Relaxed structures from a DFT study of these cases:
- the reaction Zn* + PEt3(g) → Zn(PEt3)* at a top Zn atom (originally bonded to 4 F and 1 O) on fluorinated wurtzite ZnO(10-10), with 11.9 F per nm²
- the reaction Zn(PEt3)* + 2 F* → Zn vacancy + ZnF2(PEt3)(g) at a top Zn atom (originally bonded to 4 F and 1 O) on fluorinated wurtzite ZnO(10-10), with 11.9 F per nm²
- the reaction Zn* + 2 F* → Zn vacancy + ZnF2(g) at a top Zn atom (originally bonded to 4 F and 1 O) on fluorinated wurtzite ZnO(10-10), with 11.9 F per nm²
- the reaction Zn* + 2 F* + PEt3(g) → Zn vacancy + ZnF2(PEt3)(g) at a top Zn atom (originally bonded to 4 F and 1 O) on fluorinated wurtzite ZnO(10-10), with 11.9 F per nm²
- a top Zn atom (originally bonded to 4 F and 1 O) carrying 1 PEt3 on fluorinated wurtzite ZnO(10-10), with 11.9 F per nm²

They can include metastable forms and reference structures, such as a clean host or a free molecule. Learned potentials proposed many of the starting structures, and made any amorphous part.

A slab (C6F32H15O48PZn64), relaxed in r2SCAN+rVV10 with the first 72 atoms held:
166
Lattice="12.232 0 0 -5.4269 10.9622 0 0 0 32.5" pbc="T T F"
F 7.604 2.604 6
F 3.189 5.344 6
F -1.225 8.085 6
F 6.592 10.825 6
F 5.708 0.108 6.566
F 1.293 2.848 6.566
F 9.11 5.589 6.566
F 4.696 8.329 6.566
Zn 0.763 1.065 7.164
Zn 8.58 3.806 7.164
Zn 4.166 6.546 7.164
Zn -0.249 9.287 7.164
Zn 6.806 1.475 7.353
Zn 2.391 4.216 7.353
Zn -2.023 6.957 7.353
Zn 5.794 9.697 7.353
O 2.419 0.333 7.753
O 10.237 3.073 7.753
O 5.822 5.814 7.753
O 1.407 8.554 7.753
F 8.484 0.379 7.923
F 4.069 3.119 7.923
F -0.345 5.86 7.923
F 7.472 8.6 7.923
O 11.643 0.29 8.563
Zn 10.093 1.431 8.645
O 7.228 3.031 8.563
Zn 5.678 4.171 8.645
O 2.813 5.771 8.563
Zn 1.264 6.912 8.645
O -1.601 8.512 8.563
Zn -3.151 9.652 8.645
Zn 3.641 1.34 8.679
Zn -0.774 4.081 8.679
Zn 7.043 6.822 8.679
Zn 2.629 9.562 8.679
F 5.519 0.695 8.988
F 1.105 3.436 8.988
F 8.922 6.176 8.988
F 4.507 8.917 8.988
Zn 12.2 0.006 10.413
Zn 7.785 2.747 10.413
Zn 3.371 5.487 10.413
Zn -1.044 8.228 10.413
O 9.46 1.704 10.505
O 5.045 4.444 10.505
O 0.63 7.185 10.505
O -3.784 9.925 10.505
O 3.331 1.725 10.573
O -1.083 4.466 10.573
O 6.734 7.206 10.573
O 2.319 9.947 10.573
Zn 6.114 0.017 10.766
Zn 1.699 2.757 10.766
Zn -2.716 5.498 10.766
Zn 5.102 8.238 10.766
Zn 9.171 0.023 11.44
Zn 10.832 2.724 11.447
Zn 4.756 2.763 11.44
Zn 0.342 5.504 11.44
Zn 6.417 5.465 11.447
Zn -4.073 8.244 11.44
Zn 2.002 8.205 11.447
Zn -2.412 10.946 11.447
O 0.27 1.677 11.48
O 6.446 1.766 11.519
O 8.087 4.417 11.48
O 2.031 4.507 11.519
O -2.384 7.247 11.519
O 3.673 7.158 11.48
O -0.742 9.898 11.48
O 5.433 9.988 11.519
O 2.451 0.309 13.318
O 8.652 0.361 13.341
O 4.221 3.179 13.293
Zn 8.623 4.066 13.346
O 5.901 5.763 13.328
O -0.174 5.87 13.311
Zn 4.204 6.773 13.33
O 1.507 8.515 13.322
O 7.683 8.602 13.325
Zn -0.154 9.565 13.345
Zn 0.758 1.326 13.352
Zn 6.991 1.397 13.374
O 10.295 3.008 13.358
Zn 2.535 4.183 13.38
Zn -1.848 6.908 13.378
Zn 5.995 9.627 13.375
Zn 3.852 1.431 13.983
Zn -0.533 4.125 14.065
Zn 7.325 6.848 14.059
Zn 2.999 9.557 14.125
O 5.481 0.402 14.178
O 1.118 3.087 14.206
O 8.979 5.811 14.23
O 4.628 8.468 14.162
O 7.231 3.088 14.308
O 2.809 5.844 14.339
O -1.52 8.571 14.342
O 11.69 0.319 14.383
Zn 5.563 4.129 14.401
Zn 1.129 6.884 14.407
Zn -3.213 9.606 14.404
Zn 9.987 1.325 14.48
F 1.714 9.784 15.692
F 3.346 2.053 15.828
F -1.021 4.88 15.856
F 6.752 7.322 15.886
F 4.164 10.227 15.958
Zn 5.607 0.067 16.069
Zn 1.447 2.7 16.078
Zn 9.287 5.497 16.144
Zn 4.977 8.34 16.137
Zn 0.116 0.04 16.239
Zn 7.826 2.924 16.158
Zn 3.503 5.656 16.165
Zn -1.016 8.331 16.224
O -3.679 9.941 16.249
O 9.408 1.853 16.291
O 5.018 4.465 16.258
O 0.579 7.178 16.329
F 6.247 1.774 16.867
F 1.929 4.472 16.857
F -2.597 7.28 16.928
O 3.601 7.349 16.975
O 0.23 1.737 17.067
O 8.038 4.525 17.091
Zn 1.996 8.341 17.075
O -0.766 9.929 17.202
F 6.112 9.492 17.342
Zn 4.59 2.908 17.435
Zn 9.002 0.299 17.5
Zn 0.296 5.605 17.516
Zn 7.886 8.425 17.527
Zn 10.799 2.525 17.579
Zn 6.377 5.274 17.616
Zn -2.451 10.694 17.673
F 2.417 9.905 18.202
F 3.513 1.542 18.279
F -1.044 4.282 18.25
F 6.921 6.956 18.398
F 9.958 1.252 18.844
F 5.361 4.057 18.814
F -3.421 9.511 18.873
H -1.24 7.776 19.096
H 3.343 6.851 19.201
H 0.982 3.092 19.407
H 3.33 5.125 19.425
P 1.145 6.044 19.683
C 2.962 6.061 19.856
H 1.08 8.43 19.863
C -0.975 7.796 20.156
C 1.161 3.363 20.45
C 0.527 7.623 20.361
H -1.311 8.758 20.542
H 2.239 3.345 20.619
H -0.534 4.689 20.686
H -1.549 7.013 20.655
C 0.551 4.721 20.793
H 0.714 2.584 21.067
C 3.48 6.224 21.282
H 4.569 6.189 21.273
H 0.791 7.671 21.421
H 3.18 7.18 21.714
H 0.779 5.012 21.824
H 3.129 5.425 21.938

A slab (C6F32H15O48PZn64), relaxed in r2SCAN+rVV10 with the first 72 atoms held:
166
Lattice="12.232 0 0 -5.4269 10.9622 0 0 0 32.5" pbc="T T F"
F 7.604 2.604 6
F 3.189 5.344 6
F -1.225 8.085 6
F 6.592 10.825 6
F 5.708 0.108 6.566
F 1.293 2.848 6.566
F 9.11 5.589 6.566
F 4.696 8.329 6.566
Zn 0.763 1.065 7.164
Zn 8.58 3.806 7.164
Zn 4.166 6.546 7.164
Zn -0.249 9.287 7.164
Zn 6.806 1.475 7.353
Zn 2.391 4.216 7.353
Zn -2.023 6.957 7.353
Zn 5.794 9.697 7.353
O 2.419 0.333 7.753
O 10.237 3.073 7.753
O 5.822 5.814 7.753
O 1.407 8.554 7.753
F 8.484 0.379 7.923
F 4.069 3.119 7.923
F -0.345 5.86 7.923
F 7.472 8.6 7.923
O 11.643 0.29 8.563
Zn 10.093 1.431 8.645
O 7.228 3.031 8.563
Zn 5.678 4.171 8.645
O 2.813 5.771 8.563
Zn 1.264 6.912 8.645
O -1.601 8.512 8.563
Zn -3.151 9.652 8.645
Zn 3.641 1.34 8.679
Zn -0.774 4.081 8.679
Zn 7.043 6.822 8.679
Zn 2.629 9.562 8.679
F 5.519 0.695 8.988
F 1.105 3.436 8.988
F 8.922 6.176 8.988
F 4.507 8.917 8.988
Zn 12.2 0.006 10.413
Zn 7.785 2.747 10.413
Zn 3.371 5.487 10.413
Zn -1.044 8.228 10.413
O 9.46 1.704 10.505
O 5.045 4.444 10.505
O 0.63 7.185 10.505
O -3.784 9.925 10.505
O 3.331 1.725 10.573
O -1.083 4.466 10.573
O 6.734 7.206 10.573
O 2.319 9.947 10.573
Zn 6.114 0.017 10.766
Zn 1.699 2.757 10.766
Zn -2.716 5.498 10.766
Zn 5.102 8.238 10.766
Zn 9.171 0.023 11.44
Zn 10.832 2.724 11.447
Zn 4.756 2.763 11.44
Zn 0.342 5.504 11.44
Zn 6.417 5.465 11.447
Zn -4.073 8.244 11.44
Zn 2.002 8.205 11.447
Zn -2.412 10.946 11.447
O 0.27 1.677 11.48
O 6.446 1.766 11.519
O 8.087 4.417 11.48
O 2.031 4.507 11.519
O -2.384 7.247 11.519
O 3.673 7.158 11.48
O -0.742 9.898 11.48
O 5.433 9.988 11.519
O 2.49 0.291 13.341
O 8.624 0.34 13.33
Zn 0.809 1.32 13.34
O 10.247 2.991 13.275
O 4.265 3.152 13.306
O -0.202 5.839 13.312
O 5.907 5.827 13.344
O 1.434 8.466 13.336
O 7.667 8.611 13.323
Zn 6.991 1.43 13.367
Zn 8.632 4.118 13.376
Zn 2.599 4.184 13.365
Zn 4.215 6.85 13.353
Zn -1.867 6.895 13.401
Zn -0.227 9.532 13.35
Zn 5.991 9.641 13.378
Zn -0.503 4.054 13.944
Zn 3.918 1.394 14.017
Zn 7.365 6.857 14.106
Zn 2.842 9.563 14.077
O 5.551 0.346 14.186
O 1.169 3.089 14.165
O 4.534 8.607 14.219
O 11.673 0.357 14.337
O 7.245 3.102 14.308
O 2.852 5.849 14.325
O 8.987 5.821 14.326
Zn 9.975 1.361 14.382
Zn 5.586 4.16 14.404
Zn 1.129 6.806 14.441
O -1.559 8.555 14.378
Zn -3.236 9.596 14.446
F -1.388 4.135 15.672
F 3.339 2.038 15.817
F 6.716 7.612 15.851
F 2.029 9.835 15.905
Zn 5.767 0.014 16.078
Zn 1.47 2.821 16.068
Zn 4.864 8.322 16.122
Zn 0.097 0.21 16.199
O 9.372 1.658 16.212
Zn 7.842 2.837 16.16
O 5.024 4.498 16.242
Zn 3.485 5.677 16.186
Zn 9.413 5.426 16.289
O 0.532 6.98 16.283
Zn -0.906 8.257 16.255
O -3.828 9.968 16.274
F 6.201 1.785 16.84
F -2.604 7.293 16.907
O 0.18 1.9 17.018
F 2.128 4.421 16.97
O 3.556 7.367 17.009
F 5.357 10.053 16.973
O 8.021 4.459 17.067
O -0.822 9.952 17.066
Zn 10.767 2.833 17.365
Zn 4.529 2.92 17.395
Zn 2.005 8.35 17.499
Zn 7.969 8.386 17.458
Zn 9.25 0.364 17.633
Zn 6.382 5.212 17.62
Zn -2.464 10.702 17.644
Zn 0.43 5.899 17.898
F -1.353 4.784 17.957
F 3.441 1.552 18.267
F 6.88 6.998 18.274
F 2.758 10.001 18.372
F 9.994 1.716 18.798
F 5.348 4.016 18.793
F 0.751 7.763 18.79
F -3.471 9.519 18.833
H 0.836 2.655 19.156
H 3.537 6.532 19.164
H 3.278 4.159 19.891
P 1.009 4.91 19.923
H -0.602 3.164 20.013
H -1.453 6.728 20.008
C 0.491 3.165 20.061
C 3.459 6.286 20.225
C 2.758 4.949 20.438
H 4.473 6.239 20.624
H -1.9 5.16 20.681
H 2.937 7.109 20.718
C -1.358 6.085 20.884
C 0.11 5.832 21.217
H 0.546 1.419 21.312
H 2.061 2.313 21.302
C 0.977 2.421 21.301
H 0.638 6.782 21.331
H 2.777 4.664 21.495
H -1.85 6.59 21.717
H 0.678 2.919 22.225
H 0.218 5.28 22.156

A slab (C6F32H15O48PZn64), relaxed in r2SCAN+rVV10 with the first 72 atoms held:
166
Lattice="12.232 0 0 -5.4269 10.9622 0 0 0 32.5" pbc="T T F"
F 7.604 2.604 6
F 3.189 5.344 6
F -1.225 8.085 6
F 6.592 10.825 6
F 5.708 0.108 6.566
F 1.293 2.848 6.566
F 9.11 5.589 6.566
F 4.696 8.329 6.566
Zn 0.763 1.065 7.164
Zn 8.58 3.806 7.164
Zn 4.166 6.546 7.164
Zn -0.249 9.287 7.164
Zn 6.806 1.475 7.353
Zn 2.391 4.216 7.353
Zn -2.023 6.957 7.353
Zn 5.794 9.697 7.353
O 2.419 0.333 7.753
O 10.237 3.073 7.753
O 5.822 5.814 7.753
O 1.407 8.554 7.753
F 8.484 0.379 7.923
F 4.069 3.119 7.923
F -0.345 5.86 7.923
F 7.472 8.6 7.923
O 11.643 0.29 8.563
Zn 10.093 1.431 8.645
O 7.228 3.031 8.563
Zn 5.678 4.171 8.645
O 2.813 5.771 8.563
Zn 1.264 6.912 8.645
O -1.601 8.512 8.563
Zn -3.151 9.652 8.645
Zn 3.641 1.34 8.679
Zn -0.774 4.081 8.679
Zn 7.043 6.822 8.679
Zn 2.629 9.562 8.679
F 5.519 0.695 8.988
F 1.105 3.436 8.988
F 8.922 6.176 8.988
F 4.507 8.917 8.988
Zn 12.2 0.006 10.413
Zn 7.785 2.747 10.413
Zn 3.371 5.487 10.413
Zn -1.044 8.228 10.413
O 9.46 1.704 10.505
O 5.045 4.444 10.505
O 0.63 7.185 10.505
O -3.784 9.925 10.505
O 3.331 1.725 10.573
O -1.083 4.466 10.573
O 6.734 7.206 10.573
O 2.319 9.947 10.573
Zn 6.114 0.017 10.766
Zn 1.699 2.757 10.766
Zn -2.716 5.498 10.766
Zn 5.102 8.238 10.766
Zn 9.171 0.023 11.44
Zn 10.832 2.724 11.447
Zn 4.756 2.763 11.44
Zn 0.342 5.504 11.44
Zn 6.417 5.465 11.447
Zn -4.073 8.244 11.44
Zn 2.002 8.205 11.447
Zn -2.412 10.946 11.447
O 0.27 1.677 11.48
O 6.446 1.766 11.519
O 8.087 4.417 11.48
O 2.031 4.507 11.519
O -2.384 7.247 11.519
O 3.673 7.158 11.48
O -0.742 9.898 11.48
O 5.433 9.988 11.519
O 2.483 0.297 13.338
O 8.655 0.387 13.308
Zn 0.806 1.345 13.347
O 10.309 3.042 13.349
O 4.237 3.129 13.311
Zn 8.616 4.059 13.345
O 5.88 5.769 13.344
O -0.145 5.871 13.323
Zn 4.184 6.788 13.346
O 7.667 8.606 13.304
Zn -0.199 9.547 13.344
Zn 6.978 1.409 13.376
Zn 2.553 4.153 13.386
Zn -1.82 6.888 13.369
O 1.473 8.5 13.355
Zn 5.998 9.631 13.352
Zn 7.34 6.837 14.01
Zn 2.905 9.593 14.039
Zn 3.905 1.384 14.07
Zn -0.51 4.137 14.104
O 5.546 0.341 14.215
O 1.124 3.082 14.235
O 8.975 5.814 14.189
O 4.552 8.565 14.158
O 11.666 0.341 14.301
O 7.265 3.069 14.339
O 2.834 5.816 14.348
O -1.534 8.544 14.348
Zn 9.991 1.372 14.404
Zn 5.58 4.1 14.423
Zn -3.209 9.576 14.389
Zn 1.154 6.845 14.489
F 6.797 7.514 15.803
F 2.306 10.241 15.839
F 3.298 1.998 15.864
F -1.087 4.833 15.876
Zn 4.917 8.172 16.016
Zn 0.088 0.032 16.117
Zn 1.405 2.745 16.148
Zn 9.282 5.455 16.093
Zn 0.423 10.928 16.106
Zn 7.919 2.804 16.195
Zn 3.427 5.496 16.218
Zn -0.911 8.291 16.215
O -3.783 9.874 16.225
O 9.452 1.633 16.269
O 5.002 4.362 16.267
O 0.653 7.18 16.366
F 5.286 9.943 16.84
F 6.313 1.724 16.899
F 1.803 4.508 16.858
F -2.571 7.253 16.851
O 8.007 4.491 17.002
O 3.8 7.151 17.022
O 0.318 1.601 17.096
O -0.818 9.967 17.064
Zn 9.029 0.05 17.435
Zn 8.001 8.335 17.409
Zn 4.631 2.825 17.479
Zn 10.859 2.29 17.646
Zn 6.342 5.212 17.599
Zn 2.135 7.882 17.582
Zn -2.495 10.728 17.581
Zn 0.096 5.744 17.791
F 3.549 1.476 18.311
F -0.782 3.984 18.281
F 6.918 6.975 18.251
F 2.53 9.657 18.278
F 9.854 1.115 18.827
F 5.475 3.96 18.819
F 1.704 6.454 18.802
F -3.417 9.467 18.782
H -0.463 8.872 19.149
H 9.008 4.69 19.164
H -3.261 7.202 19.577
P -0.949 6.611 19.786
C -0.415 8.344 20.108
C 8.927 5.113 20.166
C -2.719 6.519 20.231
H 7.868 5.141 20.43
H 0.648 8.268 20.36
H -0.425 4.532 20.804
H 0.944 5.62 20.817
H 9.424 4.434 20.86
H -2.227 9.269 20.865
C -0.122 5.555 21.041
H -2.818 6.933 21.238
C -1.185 9.141 21.157
H -0.745 10.136 21.248
H -1.156 8.674 22.141
C -0.394 5.884 22.504
H -1.458 5.858 22.744
H -0.009 6.868 22.772
H 0.102 5.153 23.145

A slab (C6F32H15O48PZn64), relaxed in r2SCAN+rVV10 with the first 72 atoms held:
166
Lattice="12.232 0 0 -5.4269 10.9622 0 0 0 32.5" pbc="T T F"
F 7.604 2.604 6
F 3.189 5.344 6
F -1.225 8.085 6
F 6.592 10.825 6
F 5.708 0.108 6.566
F 1.293 2.848 6.566
F 9.11 5.589 6.566
F 4.696 8.329 6.566
Zn 0.763 1.065 7.164
Zn 8.58 3.806 7.164
Zn 4.166 6.546 7.164
Zn -0.249 9.287 7.164
Zn 6.806 1.475 7.353
Zn 2.391 4.216 7.353
Zn -2.023 6.957 7.353
Zn 5.794 9.697 7.353
O 2.419 0.333 7.753
O 10.237 3.073 7.753
O 5.822 5.814 7.753
O 1.407 8.554 7.753
F 8.484 0.379 7.923
F 4.069 3.119 7.923
F -0.345 5.86 7.923
F 7.472 8.6 7.923
O 11.643 0.29 8.563
Zn 10.093 1.431 8.645
O 7.228 3.031 8.563
Zn 5.678 4.171 8.645
O 2.813 5.771 8.563
Zn 1.264 6.912 8.645
O -1.601 8.512 8.563
Zn -3.151 9.652 8.645
Zn 3.641 1.34 8.679
Zn -0.774 4.081 8.679
Zn 7.043 6.822 8.679
Zn 2.629 9.562 8.679
F 5.519 0.695 8.988
F 1.105 3.436 8.988
F 8.922 6.176 8.988
F 4.507 8.917 8.988
Zn 12.2 0.006 10.413
Zn 7.785 2.747 10.413
Zn 3.371 5.487 10.413
Zn -1.044 8.228 10.413
O 9.46 1.704 10.505
O 5.045 4.444 10.505
O 0.63 7.185 10.505
O -3.784 9.925 10.505
O 3.331 1.725 10.573
O -1.083 4.466 10.573
O 6.734 7.206 10.573
O 2.319 9.947 10.573
Zn 6.114 0.017 10.766
Zn 1.699 2.757 10.766
Zn -2.716 5.498 10.766
Zn 5.102 8.238 10.766
Zn 9.171 0.023 11.44
Zn 10.832 2.724 11.447
Zn 4.756 2.763 11.44
Zn 0.342 5.504 11.44
Zn 6.417 5.465 11.447
Zn -4.073 8.244 11.44
Zn 2.002 8.205 11.447
Zn -2.412 10.946 11.447
O 0.27 1.677 11.48
O 6.446 1.766 11.519
O 8.087 4.417 11.48
O 2.031 4.507 11.519
O -2.384 7.247 11.519
O 3.673 7.158 11.48
O -0.742 9.898 11.48
O 5.433 9.988 11.519
O 2.47 0.287 13.34
O 8.64 0.359 13.311
Zn 0.793 1.334 13.345
O 10.296 3.032 13.347
O 4.244 3.137 13.308
O -0.176 5.876 13.29
Zn 4.244 6.82 13.336
O 1.446 8.52 13.324
O 7.668 8.559 13.333
Zn -0.236 9.546 13.348
Zn 6.972 1.392 13.36
Zn 8.615 4.099 13.372
Zn 2.58 4.168 13.367
O 5.929 5.803 13.359
Zn -1.857 6.893 13.39
Zn 6.01 9.612 13.369
Zn 3.891 1.392 14.043
Zn 2.884 9.574 14.049
Zn -0.519 4.139 14.052
O 5.529 0.344 14.206
O 1.134 3.098 14.177
Zn 7.414 6.789 14.151
O 4.544 8.581 14.196
O 11.67 0.335 14.333
O 7.225 3.067 14.257
O 9.06 5.776 14.316
O 2.842 5.856 14.288
Zn 9.981 1.354 14.378
Zn 5.586 4.135 14.421
Zn 1.146 6.851 14.385
O -1.569 8.559 14.365
Zn -3.253 9.587 14.429
F 3.245 1.979 15.842
F -0.846 4.785 15.898
F 6.735 7.608 15.854
F 2.198 10.042 15.881
Zn 1.395 2.806 16.074
Zn 7.801 2.86 16.136
Zn 3.436 5.657 16.144
Zn 4.863 8.254 16.087
Zn 0.378 10.955 16.088
Zn 0.092 0.121 16.189
O 9.293 1.643 16.197
O 4.895 4.417 16.226
O 0.651 7.154 16.244
Zn -0.931 8.272 16.22
Zn 9.442 5.324 16.32
O -3.812 9.918 16.283
O 7.736 4.641 16.66
F 6.198 1.776 16.862
F 1.983 4.48 16.927
F -2.544 7.226 16.934
F 5.27 10.028 16.879
O 0.136 1.822 17.006
O 3.595 7.309 17.033
O -0.786 9.939 17.083
Zn 4.505 2.876 17.411
Zn 9.029 0.165 17.462
Zn 10.665 2.495 17.479
Zn 1.977 8.226 17.494
Zn 8.007 8.316 17.462
Zn 6.236 5.262 17.587
Zn 0.386 5.807 17.64
Zn -2.446 10.667 17.644
F -2.078 4.257 17.965
F 3.442 1.512 18.295
F 6.855 6.991 18.292
F 2.547 9.882 18.373
F 9.899 1.257 18.799
F 5.303 4.029 18.788
F 0.794 7.512 18.808
F -3.411 9.443 18.828
H 3.223 6.184 19.078
H 0.211 2.492 19.241
H -1.713 6.933 19.528
P 0.47 4.813 19.749
H 2.649 3.855 19.826
H -1.251 3.187 19.947
C -0.165 3.126 20.051
C 3.065 5.96 20.135
H -2.432 5.468 20.206
C 2.204 4.72 20.331
C -1.795 6.324 20.43
H 4.048 5.79 20.576
H 2.622 6.843 20.595
C -0.412 5.901 20.918
H 0.223 6.777 21.055
H -2.291 6.933 21.187
C 0.199 2.501 21.396
H 2.147 4.462 21.393
H -0.331 1.553 21.496
H 1.266 2.294 21.47
H -0.471 5.372 21.874
H -0.091 3.132 22.238

A molecule (C6F2H15PZn), relaxed in r2SCAN+rVV10:
25
C6F2H15PZn
Zn -2.671 0.339 -0.302
F -3.473 -0.302 1.172
F -3.218 1.277 -1.729
P -0.366 -0.036 -0.24
C 0.304 0.525 1.365
C -0.294 -0.259 2.533
C 0.137 -1.788 -0.407
C 1.624 -2.069 -0.218
C 0.544 0.888 -1.524
C 0.076 2.341 -1.615
H 0.054 1.585 1.451
H 1.396 0.457 1.344
H 0.026 0.174 3.481
H -1.385 -0.249 2.496
H 0.033 -1.3 2.519
H -0.465 -2.352 0.31
H -0.198 -2.104 -1.399
H 2.234 -1.521 -0.937
H 1.827 -3.132 -0.356
H 1.959 -1.799 0.784
H 1.618 0.824 -1.327
H 0.354 0.372 -2.469
H -0.993 2.387 -1.833
H 0.265 2.881 -0.686
H 0.613 2.86 -2.41

A molecule (C6F2H15PZn), relaxed in r2SCAN+rVV10:
25
C6F2H15PZn
Zn -2.295 1.662 -0.982
F -3.631 1.905 0.19
F -1.969 2.181 -2.669
P -0.562 0.411 -0.033
C -0.581 0.619 1.783
C 0.364 -0.238 2.618
C -0.692 -1.384 -0.403
C 0.584 -2.214 -0.279
C 1.081 0.938 -0.628
C 1.15 0.904 -2.155
H -1.622 0.467 2.081
H -0.388 1.684 1.944
H 0.309 0.059 3.666
H 0.098 -1.293 2.564
H 1.402 -0.132 2.299
H -1.48 -1.764 0.254
H -1.088 -1.459 -1.419
H 1.017 -2.162 0.718
H 0.365 -3.261 -0.494
H 1.342 -1.886 -0.99
H 1.861 0.323 -0.172
H 1.223 1.96 -0.263
H 0.354 1.507 -2.596
H 1.045 -0.113 -2.535
H 2.112 1.285 -2.498
